Relaxed point defects in Cd2Zn2SeTe3 (Cmm2)

Each is one defect in a periodic cell, named by the atoms that it adds and removes. Nearby atoms may have rearranged, and its site needn't be the most stable one. Unless it was free, the lattice is the bulk crystal's, which may come from another functional.

Cd in place of one Te atom (Cd13Se6Te17Zn12, charge -2), relaxed in r2SCAN:
48
Lattice="8.7983 0 6.2752 8.7983 0 -6.2752 4.3991 13.1194 0" pbc="T T T"
Cd 10.644 0.77 -4.884
Cd 11.391 3.58 -4.789
Cd 10.912 8.549 -4.703
Te 11.035 6.252 -3.081
Te 15.366 11.195 -3.092
Te 6.574 2.051 -3.015
Te 15.397 6.619 -3.009
Te 10.998 10.822 -3.016
Te 6.678 6.556 -2.937
Cd 11.001 2.101 -2.464
Zn 8.767 1.593 -1.565
Zn 13.212 2.835 -1.648
Zn 4.419 2.192 -1.546
Zn 4.425 6.46 -1.523
Zn 13.171 6.488 -1.526
Zn 8.919 6.588 -1.476
Zn 17.578 6.598 -1.483
Zn 8.817 10.828 -1.492
Zn 17.46 10.847 -1.462
Zn 13.232 10.981 -1.539
Te 13.129 0.048 -0.204
Se 4.534 4.342 -0.22
Te 8.854 4.273 -0.191
Te 17.757 4.364 -0.064
Te 4.4 8.717 -0.083
Se 8.81 8.719 -0.118
Te 13.195 8.734 -0.124
Se 17.58 8.711 -0.115
Te 8.675 13.068 -0.078
Se 13.379 4.591 0.08
Se 13.012 12.87 0.081
Cd 6.641 4.44 1.462
Cd 11.085 4.355 1.477
Cd 10.922 8.74 1.525
Cd 15.469 8.696 1.524
Cd 19.739 13.004 1.451
Cd 15.31 13.074 1.473
Cd 15.546 4.331 1.628
Cd 6.686 8.891 1.578
Cd 10.864 13.102 1.648
Te 11.005 2.154 3.258
Te 6.646 2.274 3.267
Te 11 6.539 3.289
Te 10.904 10.867 3.349
Te 15.391 10.894 3.291
Zn 8.797 2.132 4.736
Zn 13.163 10.976 4.748
Se 13.054 13.093 6.045

Cd in place of one Te atom (Cd13Se6Te17Zn12, charge -4), relaxed in r2SCAN:
48
Lattice="8.7983 0 6.2752 8.7983 0 -6.2752 4.3991 13.1194 0" pbc="T T T"
Cd 11.119 13.061 -4.807
Cd 10.585 0.713 -4.697
Cd 11.379 3.668 -4.69
Cd 10.958 8.604 -4.701
Te 10.966 6.345 -3.058
Te 6.546 2.144 -3.037
Te 6.676 6.63 -3.004
Te 15.335 6.599 -3.01
Te 11.053 10.882 -3.01
Te 15.425 11.144 -3.044
Cd 11.007 2.174 -2.459
Zn 8.768 1.781 -1.572
Zn 4.399 2.255 -1.57
Zn 13.24 2.55 -1.557
Zn 4.431 6.486 -1.595
Zn 13.123 6.466 -1.535
Zn 17.555 6.568 -1.534
Zn 8.879 6.716 -1.471
Zn 17.521 10.784 -1.465
Zn 8.844 10.936 -1.525
Zn 13.267 11.005 -1.529
Se 4.465 4.404 -0.28
Te 8.766 4.405 -0.177
Te 17.658 13.076 -0.15
Te 4.243 0.021 -0.097
Te 17.747 4.36 -0.112
Te 4.409 8.746 -0.15
Te 13.201 8.736 -0.131
Se 17.649 8.662 -0.144
Se 8.765 8.835 -0.143
Se 13.366 4.545 0.024
Se 13.037 12.928 0.03
Cd 11.07 4.372 1.393
Cd 15.338 13.113 1.395
Cd 6.522 4.433 1.453
Cd 10.891 8.729 1.459
Cd 15.518 8.753 1.454
Cd 15.534 4.396 1.574
Cd 6.671 8.883 1.582
Cd 10.868 13.084 1.573
Te 6.646 2.231 3.22
Te 11.009 2.185 3.184
Te 10.982 6.545 3.229
Te 15.417 10.938 3.227
Te 10.913 10.849 3.272
Zn 8.806 2.132 4.677
Zn 13.164 11.001 4.667
Se 13.136 13.098 5.961

Cd in place of one Te atom (Cd13Se6Te17Zn12, charge +3, atomic moments summing to 0.5 μB), relaxed in r2SCAN:
48
Lattice="8.7983 0 6.2752 8.7983 0 -6.2752 4.3991 13.1194 0" pbc="T T T"
Cd 10.95 4.373 -4.716
Cd 10.932 8.764 -4.738
Cd 15.331 13.114 -4.728
Te 6.573 2.176 -2.964
Te 6.563 6.565 -2.965
Te 15.408 6.612 -3.025
Te 11.027 10.941 -2.968
Te 15.434 10.936 -2.977
Te 11.003 2.207 -2.934
Te 10.999 6.547 -2.946
Zn 8.829 1.483 -1.779
Zn 8.823 7.264 -1.784
Zn 4.265 2.226 -1.492
Zn 13.238 2.2 -1.491
Zn 13.235 6.474 -1.505
Zn 17.573 6.656 -1.512
Zn 17.634 10.834 -1.521
Zn 13.244 10.886 -1.533
Zn 8.81 10.986 -1.538
Cd 7.196 4.373 -1.103
Se 13.234 4.346 -0.178
Se 4.318 4.402 -0.174
Te 17.613 4.368 -0.182
Te 4.39 0.048 -0.078
Te 13.228 8.674 -0.093
Se 17.649 8.732 -0.147
Te 4.385 8.796 -0.095
Se 8.804 8.933 -0.094
Se 13.208 12.935 -0.085
Te 17.637 13.097 -0.101
Cd 15.384 4.369 1.428
Cd 15.539 8.875 1.417
Cd 19.948 12.972 1.415
Cd 6.65 8.81 1.499
Cd 10.96 8.821 1.49
Cd 15.375 13.042 1.489
Cd 11.06 13.065 1.508
Cd 6.317 4.372 1.684
Cd 11.503 4.378 1.753
Te 10.943 2.132 3.221
Te 10.939 6.616 3.23
Te 6.611 2.136 3.259
Te 11.023 10.935 3.294
Te 15.413 10.914 3.294
Zn 8.782 2.082 4.759
Zn 13.067 6.595 4.79
Zn 13.208 11.036 4.75
Se 8.862 0.013 6.127

Cd in place of one Te atom (Cd13Se6Te17Zn12, charge -3, atomic moments summing to 0.5 μB), relaxed in r2SCAN:
48
Lattice="8.7983 0 6.2752 8.7983 0 -6.2752 4.3991 13.1194 0" pbc="T T T"
Cd 10.627 0.757 -4.781
Cd 11.362 3.636 -4.773
Cd 10.927 8.593 -4.711
Te 10.989 6.312 -3.087
Te 15.401 11.184 -3.084
Te 6.556 2.113 -3.041
Te 6.684 6.61 -2.973
Te 15.36 6.618 -3.026
Te 11.035 10.867 -3.02
Cd 11.006 2.184 -2.472
Zn 8.771 1.67 -1.608
Zn 4.41 2.232 -1.569
Zn 13.241 2.665 -1.589
Zn 4.431 6.489 -1.571
Zn 13.137 6.472 -1.552
Zn 17.556 6.595 -1.523
Zn 8.903 6.665 -1.473
Zn 17.492 10.832 -1.479
Zn 8.84 10.9 -1.518
Zn 13.261 10.998 -1.543
Se 4.499 4.384 -0.265
Te 13.196 0.017 -0.186
Te 8.81 4.346 -0.201
Te 17.738 4.374 -0.109
Te 4.405 8.742 -0.118
Te 13.201 8.734 -0.145
Se 17.609 8.704 -0.144
Se 8.794 8.792 -0.139
Te 8.659 13.114 -0.096
Se 13.371 4.572 0.041
Se 13.03 12.905 0.041
Cd 6.585 4.445 1.441
Cd 11.074 4.38 1.423
Cd 19.827 13.042 1.449
Cd 15.324 13.109 1.427
Cd 15.491 8.736 1.48
Cd 10.914 8.753 1.484
Cd 15.535 4.385 1.593
Cd 6.684 8.901 1.57
Cd 10.869 13.099 1.596
Te 11.008 2.185 3.212
Te 6.646 2.258 3.227
Te 10.989 6.557 3.253
Te 10.92 10.875 3.309
Te 15.413 10.93 3.25
Zn 8.801 2.137 4.691
Zn 13.18 10.994 4.707
Se 13.102 13.107 6.001

Zn in place of one Se atom (Cd12Se5Te18Zn13, charge +2), relaxed in r2SCAN:
48
Lattice="8.7983 0 6.2752 8.7983 0 -6.2752 4.3991 13.1194 0" pbc="T T T"
Cd 11.062 4.406 -4.792
Cd 10.906 8.684 -4.81
Te 6.515 2.195 -3.047
Te 11.017 2.18 -3.037
Te 6.574 6.563 -3
Te 10.973 6.557 -3.002
Te 15.373 6.566 -2.999
Te 10.927 10.939 -3.049
Te 15.426 10.937 -3.022
Zn 8.772 2.622 -1.864
Zn 13.176 10.494 -1.858
Zn 13.172 6.423 -1.551
Zn 13.192 2.309 -1.512
Zn 4.365 2.392 -1.464
Zn 4.377 6.516 -1.538
Zn 17.572 6.602 -1.547
Zn 8.779 6.693 -1.546
Zn 8.772 10.781 -1.47
Zn 17.6 10.775 -1.494
Zn 8.001 0.012 -0.785
Te 4.351 0.02 -0.187
Se 13.176 4.362 -0.157
Se 17.591 8.702 -0.162
Te 17.593 13.109 -0.181
Se 4.394 4.442 -0.121
Te 17.578 4.365 -0.112
Te 8.778 4.465 -0.087
Te 13.182 8.649 -0.085
Se 8.803 8.734 -0.12
Te 4.395 8.757 -0.11
Cd 15.502 0.009 1.431
Cd 6.483 4.409 1.509
Cd 11.093 4.411 1.471
Cd 15.291 4.44 1.463
Cd 6.675 8.719 1.492
Cd 10.894 8.702 1.516
Cd 15.505 8.702 1.466
Cd 6.474 13.114 1.481
Cd 10.736 13.114 1.724
Cd 11.523 0.004 1.961
Te 6.597 2.237 3.287
Te 10.976 2.29 3.319
Te 10.978 6.544 3.277
Te 15.384 10.83 3.313
Te 11.004 10.873 3.291
Zn 8.776 2.109 4.788
Zn 13.185 11.009 4.786
Se 8.804 -0.001 6.101

Zn in place of one Se atom (Cd12Se5Te18Zn13, charge +4), relaxed in r2SCAN:
48
Lattice="8.7983 0 6.2752 8.7983 0 -6.2752 4.3991 13.1194 0" pbc="T T T"
Cd 10.926 8.503 -4.983
Cd 11.125 4.479 -4.75
Cd 10.666 -0.001 -4.608
Te 11.125 2.226 -3.038
Te 6.599 2.274 -3.027
Te 6.632 6.514 -2.951
Te 15.425 6.54 -2.971
Te 11.03 6.624 -2.965
Te 11.036 10.862 -3.014
Te 15.537 10.901 -3.025
Zn 6.178 0.012 -1.905
Zn 8.911 2.869 -1.949
Zn 13.338 10.236 -1.93
Zn 13.273 2.327 -1.454
Zn 13.237 6.411 -1.538
Zn 4.421 6.544 -1.529
Zn 17.621 6.584 -1.55
Zn 8.84 6.683 -1.52
Zn 4.311 2.535 -1.43
Zn 8.732 10.66 -1.426
Zn 17.679 10.722 -1.441
Te 17.591 13.092 -0.192
Te 4.353 0.028 -0.097
Se 13.16 4.37 -0.138
Te 17.663 4.368 -0.084
Se 4.433 4.511 -0.081
Se 8.847 8.686 -0.078
Se 17.568 8.665 -0.145
Te 4.482 8.768 -0.087
Te 8.839 4.505 -0.029
Te 13.243 8.581 -0.026
Cd 15.311 4.641 1.298
Cd 19.925 13.118 1.308
Cd 6.524 4.426 1.507
Cd 11.134 4.445 1.543
Cd 6.738 8.663 1.521
Cd 10.937 8.686 1.52
Cd 15.55 8.665 1.545
Cd 11.565 0.005 1.981
Cd 10.476 13.111 2.066
Te 6.65 2.306 3.342
Te 11.007 2.288 3.334
Te 11.032 6.572 3.316
Te 15.425 10.828 3.325
Te 11.055 10.805 3.351
Zn 8.823 2.137 4.815
Zn 13.241 10.989 4.803
Se 8.86 0.001 6.079

Zn in place of one Se atom (Cd12Se5Te18Zn13, charge -4), relaxed in r2SCAN:
48
Lattice="8.7983 0 6.2752 8.7983 0 -6.2752 4.3991 13.1194 0" pbc="T T T"
Cd 11.196 4.378 -4.862
Cd 10.801 8.742 -4.868
Te 6.646 2.22 -3.061
Te 11.083 2.224 -3.142
Te 10.999 6.562 -3.071
Te 10.914 10.889 -3.145
Te 15.351 10.902 -3.064
Te 15.363 6.529 -3.015
Te 6.633 6.589 -3.016
Zn 8.936 2.114 -1.498
Zn 4.526 2.187 -1.47
Zn 13.156 2.18 -1.488
Zn 13.155 6.442 -1.487
Zn 4.449 6.491 -1.514
Zn 17.546 6.625 -1.516
Zn 8.842 6.68 -1.488
Zn 8.843 10.94 -1.493
Zn 17.469 10.93 -1.467
Zn 13.069 11.005 -1.505
Zn 8.789 -0.001 -0.578
Se 13.118 4.345 -0.156
Se 4.53 4.392 -0.177
Se 17.464 8.723 -0.177
Se 8.882 8.777 -0.156
Te 8.83 4.44 -0.118
Te 17.591 4.407 -0.072
Te 4.407 8.71 -0.071
Te 13.171 8.681 -0.12
Te 12.949 0.004 0.023
Te 9.052 13.113 0.017
Cd 15.38 0.025 1.386
Cd 6.624 13.095 1.379
Cd 10.279 0.094 1.484
Cd 15.218 4.367 1.49
Cd 6.784 8.752 1.49
Cd 11.716 13.03 1.496
Cd 6.582 4.264 1.563
Cd 11.069 4.301 1.589
Cd 10.934 8.82 1.587
Cd 15.415 8.861 1.566
Te 6.57 2.108 3.343
Te 10.997 6.561 3.324
Te 15.428 11.019 3.341
Te 11.091 2.158 3.398
Te 10.906 10.957 3.403
Zn 8.812 2.12 4.764
Zn 13.189 10.998 4.764
Se 8.8 -0.001 6.13

Zn in place of one Se atom (Cd12Se5Te18Zn13, charge +1, atomic moments summing to 0.5 μB), relaxed in r2SCAN:
48
Lattice="8.7983 0 6.2752 8.7983 0 -6.2752 4.3991 13.1194 0" pbc="T T T"
Cd 10.897 -0.001 -4.776
Cd 11.047 4.4 -4.817
Cd 10.896 8.727 -4.817
Te 6.557 2.222 -3.056
Te 10.969 2.217 -3.048
Te 6.571 6.562 -3.02
Te 10.963 6.564 -3.044
Te 15.361 6.554 -3.02
Te 10.977 10.908 -3.05
Te 15.381 10.904 -3.036
Zn 8.758 2.322 -1.566
Zn 13.151 6.407 -1.575
Zn 4.38 6.519 -1.554
Zn 17.559 6.605 -1.557
Zn 8.778 6.709 -1.57
Zn 13.139 2.323 -1.542
Zn 4.403 2.385 -1.533
Zn 17.553 10.738 -1.536
Zn 8.813 10.792 -1.536
Zn 13.176 10.801 -1.546
Zn 8.734 0.004 -0.678
Te 4.354 0.022 -0.225
Se 4.38 4.434 -0.158
Se 13.152 4.363 -0.157
Se 17.566 8.688 -0.161
Te 17.595 13.097 -0.222
Te 17.557 4.361 -0.137
Te 8.774 4.491 -0.136
Te 13.175 8.623 -0.131
Te 4.384 8.762 -0.132
Se 8.789 8.755 -0.149
Cd 15.458 0.004 1.487
Cd 6.492 4.419 1.455
Cd 11.047 4.421 1.461
Cd 15.275 4.409 1.465
Cd 6.664 8.721 1.476
Cd 10.899 8.691 1.466
Cd 15.458 8.7 1.456
Cd 11.459 0.007 1.874
Cd 10.504 13.106 1.87
Te 6.58 2.276 3.294
Te 10.96 2.282 3.298
Te 10.97 6.554 3.27
Te 10.997 10.83 3.303
Te 15.375 10.844 3.293
Zn 8.77 2.084 4.787
Zn 13.191 11.039 4.792
Se 8.781 0.002 6.133

Zn in place of one Se atom (Cd12Se5Te18Zn13, charge +3, atomic moments summing to 0.5 μB), relaxed in r2SCAN:
48
Lattice="8.7983 0 6.2752 8.7983 0 -6.2752 4.3991 13.1194 0" pbc="T T T"
Cd 10.921 8.625 -4.861
Cd 11.105 4.442 -4.781
Cd 10.781 0 -4.723
Te 6.572 2.188 -3.001
Te 11.084 2.208 -3.045
Te 6.611 6.535 -2.971
Te 11.01 6.585 -2.982
Te 15.41 6.556 -2.982
Te 15.485 10.919 -3.029
Te 10.99 10.952 -3.002
Zn 8.863 2.826 -1.951
Zn 13.267 10.276 -1.952
Zn 13.236 2.315 -1.482
Zn 4.333 2.455 -1.46
Zn 13.215 6.404 -1.54
Zn 4.406 6.539 -1.526
Zn 17.605 6.59 -1.537
Zn 8.816 6.708 -1.53
Zn 8.749 10.732 -1.465
Zn 17.639 10.738 -1.47
Zn 6.943 0.015 -1.286
Te 4.326 0.026 -0.176
Te 17.594 13.093 -0.188
Se 13.186 4.355 -0.136
Te 17.617 4.358 -0.091
Se 4.42 4.473 -0.114
Te 8.813 4.508 -0.054
Te 13.217 8.596 -0.051
Se 8.828 8.729 -0.104
Se 17.593 8.683 -0.14
Te 4.431 8.771 -0.089
Cd 15.505 0.007 1.379
Cd 15.312 4.505 1.416
Cd 6.499 4.42 1.507
Cd 11.123 4.432 1.507
Cd 6.713 8.695 1.504
Cd 10.911 8.693 1.517
Cd 15.531 8.676 1.502
Cd 10.599 13.111 1.87
Cd 11.559 0.002 1.981
Te 6.618 2.269 3.304
Te 10.984 2.289 3.321
Te 11.012 6.562 3.305
Te 11.025 10.839 3.316
Te 15.398 10.825 3.311
Zn 8.789 2.12 4.795
Zn 13.208 11.003 4.792
Se 8.819 0.001 6.086

Zn in place of one Se atom (Cd12Se5Te18Zn13, charge -3, atomic moments summing to 0.5 μB), relaxed in r2SCAN:
48
Lattice="8.7983 0 6.2752 8.7983 0 -6.2752 4.3991 13.1194 0" pbc="T T T"
Cd 11.191 4.393 -4.866
Cd 10.808 8.723 -4.871
Te 6.637 2.235 -3.088
Te 11.067 2.237 -3.142
Te 10.999 6.56 -3.063
Te 10.931 10.878 -3.148
Te 15.36 10.886 -3.087
Te 15.361 6.524 -3.02
Te 6.636 6.594 -3.019
Zn 8.905 2.132 -1.514
Zn 4.531 2.192 -1.486
Zn 13.138 2.164 -1.49
Zn 13.153 6.421 -1.494
Zn 4.445 6.498 -1.533
Zn 17.551 6.62 -1.533
Zn 8.844 6.701 -1.494
Zn 17.465 10.927 -1.48
Zn 8.86 10.959 -1.496
Zn 13.097 10.991 -1.518
Zn 8.792 0.001 -0.595
Se 13.118 4.324 -0.154
Se 4.52 4.391 -0.189
Se 17.475 8.725 -0.188
Se 8.881 8.799 -0.158
Te 17.595 4.407 -0.078
Te 8.824 4.453 -0.131
Te 4.407 8.71 -0.076
Te 13.176 8.669 -0.133
Te 4.708 0.007 0.022
Te 17.294 13.113 0.027
Cd 15.351 0.02 1.412
Cd 6.654 13.1 1.41
Cd 6.578 4.271 1.548
Cd 15.232 4.393 1.472
Cd 6.771 8.727 1.473
Cd 10.241 0.067 1.574
Cd 11.055 4.305 1.576
Cd 10.946 8.814 1.572
Cd 15.42 8.851 1.552
Cd 11.753 13.053 1.583
Te 10.997 6.56 3.302
Te 6.57 2.128 3.361
Te 11.073 2.165 3.4
Te 10.922 10.946 3.405
Te 15.425 10.998 3.359
Zn 8.807 2.12 4.786
Zn 13.191 10.998 4.787
Se 8.801 0 6.159

Zn in place of one Te atom (Cd12Se6Te17Zn13, charge +2), loosely relaxed in r2SCAN:
48
Lattice="8.7983 0 6.2752 8.7983 0 -6.2752 4.3991 13.1194 0" pbc="T T T"
Cd 11.029 4.37 -4.764
Cd 11.108 13.09 -4.775
Cd 10.906 0.02 -4.734
Cd 10.897 8.74 -4.742
Te 15.422 6.556 -3.052
Te 6.575 2.216 -2.967
Te 6.572 6.54 -2.954
Te 10.992 10.934 -2.993
Te 15.407 10.951 -2.988
Te 10.994 2.225 -2.928
Te 10.993 6.521 -2.942
Zn 8.784 1.676 -1.701
Zn 8.795 7.069 -1.692
Zn 13.248 2.207 -1.507
Zn 4.348 2.263 -1.481
Zn 4.337 6.546 -1.482
Zn 13.245 6.466 -1.519
Zn 17.579 6.653 -1.52
Zn 17.606 10.818 -1.519
Zn 8.782 10.944 -1.545
Zn 13.202 10.925 -1.548
Zn 8.07 4.379 -0.768
Se 13.265 4.35 -0.169
Se 4.359 4.397 -0.157
Te 17.623 4.371 -0.17
Te 4.377 0.036 -0.09
Te 13.231 8.694 -0.121
Se 17.6 8.724 -0.136
Te 4.373 8.775 -0.09
Se 8.789 8.871 -0.104
Se 13.184 12.998 -0.106
Te 17.634 13.095 -0.115
Cd 6.416 4.369 1.52
Cd 15.415 4.382 1.483
Cd 6.648 8.79 1.516
Cd 10.956 8.803 1.47
Cd 15.498 8.773 1.503
Cd 11.047 13.07 1.517
Cd 15.352 13.067 1.469
Cd 11.514 4.379 1.752
Te 10.976 2.135 3.247
Te 6.623 2.18 3.225
Te 10.969 6.618 3.244
Te 11.006 10.92 3.294
Te 15.381 10.932 3.28
Zn 8.785 2.09 4.754
Zn 13.195 11.041 4.77
Se 8.814 0.024 6.142

Zn in place of one Te atom (Cd12Se6Te17Zn13, charge +4), relaxed in r2SCAN:
48
Lattice="8.7983 0 6.2752 8.7983 0 -6.2752 4.3991 13.1194 0" pbc="T T T"
Cd 11.167 4.8 -5.132
Cd 10.918 8.66 -4.778
Cd 11.219 13.107 -4.655
Te 6.527 2.249 -3.093
Te 10.882 10.89 -3.08
Te 11.046 6.486 -2.99
Te 15.452 6.648 -3.001
Te 6.621 6.671 -3.014
Te 15.339 10.947 -3.046
Zn 4.374 2.387 -1.551
Zn 4.434 6.576 -1.585
Zn 13.256 6.553 -1.575
Zn 8.801 6.665 -1.611
Zn 17.648 6.659 -1.55
Zn 17.701 10.707 -1.565
Zn 12.983 10.874 -1.591
Zn 8.748 10.854 -1.542
Zn 8.249 2.146 -1.203
Zn 13.733 2.485 -1.192
Zn 15.268 12.759 -1.228
Te 4.442 0.073 -0.208
Te 13.179 0.096 -0.182
Te 8.88 4.403 -0.179
Se 4.535 4.46 -0.217
Se 8.856 8.756 -0.224
Se 8.775 -0.001 -0.146
Te 17.583 4.393 -0.123
Se 13.23 4.52 -0.095
Se 17.607 8.733 -0.147
Te 4.373 8.798 -0.123
Te 13.207 8.758 -0.127
Cd 6.469 12.701 1.044
Cd 6.725 8.524 1.265
Cd 10.917 8.695 1.439
Cd 6.603 4.548 1.456
Cd 11.094 4.453 1.508
Cd 15.365 4.541 1.539
Cd 15.496 8.789 1.456
Cd 6.32 0.026 1.789
Cd 10.987 0.084 1.756
Te 6.678 2.34 3.22
Te 11.004 10.861 3.227
Te 11 2.32 3.297
Te 11.026 6.602 3.263
Te 15.361 10.928 3.276
Zn 8.845 2.179 4.742
Zn 13.157 11.003 4.716
Se 8.671 0.033 6.023

Zn in place of one Te atom (Cd12Se6Te17Zn13, charge -2), relaxed in r2SCAN:
48
Lattice="8.7983 0 6.2752 8.7983 0 -6.2752 4.3991 13.1194 0" pbc="T T T"
Cd 10.61 0.778 -4.749
Cd 11.402 3.566 -4.721
Cd 10.913 8.556 -4.706
Te 11.034 6.255 -3.085
Te 15.368 11.198 -3.092
Te 6.597 2.062 -3.002
Te 15.406 6.612 -3.021
Te 10.992 10.834 -3.02
Te 6.672 6.549 -2.946
Zn 10.996 2.159 -2.505
Zn 13.101 2.726 -1.664
Zn 8.889 1.639 -1.644
Zn 4.42 2.188 -1.543
Zn 4.422 6.461 -1.518
Zn 13.178 6.473 -1.535
Zn 8.915 6.585 -1.479
Zn 17.583 6.596 -1.483
Zn 8.814 10.851 -1.485
Zn 17.482 10.862 -1.479
Zn 13.229 10.983 -1.542
Te 13.129 0.064 -0.209
Se 4.511 4.34 -0.208
Te 8.861 4.266 -0.203
Te 17.764 4.362 -0.056
Te 4.401 8.727 -0.084
Se 8.813 8.725 -0.123
Te 13.201 8.728 -0.13
Se 17.585 8.724 -0.124
Te 8.641 13.083 -0.057
Se 13.353 4.54 0.028
Se 13.045 12.917 0.021
Cd 6.638 4.42 1.449
Cd 19.746 13.027 1.449
Cd 11.089 4.359 1.472
Cd 15.474 8.698 1.522
Cd 10.927 8.75 1.522
Cd 15.309 13.084 1.471
Cd 6.494 0.006 1.594
Cd 15.514 4.32 1.596
Cd 6.691 8.893 1.571
Te 10.995 2.161 3.259
Te 6.598 2.265 3.273
Te 11.002 6.544 3.282
Te 10.924 10.899 3.328
Te 15.392 10.901 3.285
Zn 8.771 2.141 4.734
Zn 13.17 10.992 4.755
Se 13.082 13.109 6.069

Zn in place of one Te atom (Cd12Se6Te17Zn13, charge -4), relaxed in r2SCAN:
48
Lattice="8.7983 0 6.2752 8.7983 0 -6.2752 4.3991 13.1194 0" pbc="T T T"
Cd 10.939 8.632 -4.692
Cd 10.631 0.701 -4.619
Cd 11.357 3.678 -4.619
Te 10.952 6.377 -3.053
Te 6.589 2.168 -3.03
Te 6.656 6.611 -3.011
Te 15.327 6.569 -3.006
Te 11.065 10.911 -3.011
Te 15.441 11.115 -3.046
Zn 11.008 2.185 -2.586
Zn 8.922 1.876 -1.666
Zn 13.09 2.464 -1.651
Zn 4.425 2.245 -1.574
Zn 4.426 6.477 -1.578
Zn 13.109 6.461 -1.526
Zn 17.539 6.55 -1.518
Zn 8.858 6.704 -1.473
Zn 17.535 10.793 -1.467
Zn 8.858 10.935 -1.517
Zn 13.28 11.02 -1.526
Se 4.437 4.39 -0.261
Te 8.761 4.403 -0.167
Te 4.264 0.016 -0.087
Te 17.737 4.355 -0.09
Te 4.405 8.744 -0.134
Te 13.2 8.742 -0.128
Se 17.636 8.668 -0.144
Se 8.769 8.822 -0.138
Te 17.651 13.08 -0.148
Se 13.309 4.487 -0.033
Se 13.092 12.996 -0.032
Cd 11.06 4.372 1.409
Cd 15.343 13.115 1.413
Cd 6.51 4.393 1.458
Cd 15.467 4.388 1.527
Cd 10.896 8.731 1.474
Cd 15.508 8.754 1.468
Cd 10.936 13.096 1.53
Cd 19.911 13.098 1.467
Cd 6.672 8.855 1.59
Te 6.614 2.206 3.239
Te 11.008 2.185 3.204
Te 10.974 6.545 3.248
Te 15.425 10.937 3.243
Te 10.939 10.871 3.272
Zn 8.787 2.132 4.689
Zn 13.181 11.009 4.695
Se 13.167 13.105 6.001

Zn in place of one Te atom (Cd12Se6Te17Zn13, charge +3, atomic moments summing to 0.5 μB), relaxed in r2SCAN:
48
Lattice="8.7983 0 6.2752 8.7983 0 -6.2752 4.3991 13.1194 0" pbc="T T T"
Cd 11.163 4.79 -5.118
Cd 10.914 8.689 -4.755
Cd 11.057 13.102 -4.744
Te 6.608 2.182 -3.047
Te 11.051 6.489 -2.977
Te 6.644 6.641 -3.006
Te 15.461 6.633 -3.017
Te 10.91 10.914 -3.048
Te 15.321 11.028 -2.959
Zn 10.731 0.384 -1.725
Zn 4.415 2.327 -1.554
Zn 4.454 6.549 -1.572
Zn 13.279 6.522 -1.559
Zn 8.811 6.652 -1.554
Zn 17.643 6.668 -1.537
Zn 17.642 10.784 -1.534
Zn 8.761 10.855 -1.523
Zn 13.024 10.92 -1.513
Zn 8.588 2.015 -1.364
Zn 13.732 2.446 -1.179
Te 4.404 0.055 -0.153
Te 13.056 0.091 -0.215
Te 8.893 4.33 -0.202
Se 4.531 4.421 -0.213
Se 8.826 8.755 -0.178
Te 17.587 4.377 -0.131
Se 13.245 4.49 -0.071
Te 13.199 8.73 -0.116
Te 4.379 8.776 -0.112
Se 17.606 8.753 -0.143
Se 13.12 13.016 -0.042
Cd 6.419 12.757 1.118
Cd 6.623 4.498 1.448
Cd 6.7 8.692 1.392
Cd 11.078 4.413 1.524
Cd 10.911 8.706 1.471
Cd 15.492 8.775 1.468
Cd 15.382 4.462 1.58
Cd 10.881 0.007 1.663
Cd 10.886 13.117 1.666
Te 6.668 2.293 3.218
Te 11.031 2.241 3.278
Te 11.033 6.58 3.278
Te 10.97 10.88 3.254
Te 15.368 10.906 3.295
Zn 8.856 2.148 4.72
Zn 13.151 10.987 4.718
Se 8.644 0.017 6.037

Zn in place of one Te atom (Cd12Se6Te17Zn13, charge -3, atomic moments summing to 0.5 μB), relaxed in r2SCAN:
48
Lattice="8.7983 0 6.2752 8.7983 0 -6.2752 4.3991 13.1194 0" pbc="T T T"
Cd 10.643 0.747 -4.69
Cd 11.351 3.634 -4.69
Cd 10.925 8.609 -4.707
Te 10.982 6.328 -3.082
Te 15.412 11.166 -3.078
Te 6.596 2.125 -3.024
Te 6.657 6.591 -2.986
Te 15.358 6.605 -3.025
Te 11.034 10.885 -3.017
Zn 11.008 2.188 -2.568
Zn 8.915 1.777 -1.669
Zn 13.101 2.574 -1.658
Zn 4.428 2.223 -1.568
Zn 4.418 6.468 -1.553
Zn 13.132 6.465 -1.546
Zn 8.88 6.649 -1.484
Zn 17.55 6.589 -1.513
Zn 17.517 10.846 -1.486
Zn 8.843 10.915 -1.505
Zn 13.264 11.011 -1.539
Te 13.199 0.025 -0.184
Te 8.807 4.341 -0.191
Se 4.471 4.367 -0.238
Te 4.264 0.001 -0.077
Te 17.737 4.371 -0.093
Te 4.404 8.74 -0.12
Te 13.201 8.737 -0.141
Se 17.609 8.716 -0.144
Se 8.795 8.781 -0.144
Se 13.326 4.511 -0.017
Se 13.079 12.972 -0.019
Cd 11.071 4.373 1.432
Cd 15.331 13.112 1.435
Cd 6.573 4.415 1.451
Cd 15.489 8.736 1.486
Cd 10.914 8.752 1.489
Cd 19.837 13.072 1.454
Cd 6.529 -0.001 1.551
Cd 15.48 4.364 1.551
Cd 6.684 8.887 1.569
Te 6.607 2.24 3.248
Te 11.005 2.183 3.225
Te 10.982 6.555 3.258
Te 10.944 10.896 3.294
Te 15.417 10.927 3.256
Zn 8.78 2.139 4.699
Zn 13.188 11.01 4.721
Se 13.133 13.117 6.032
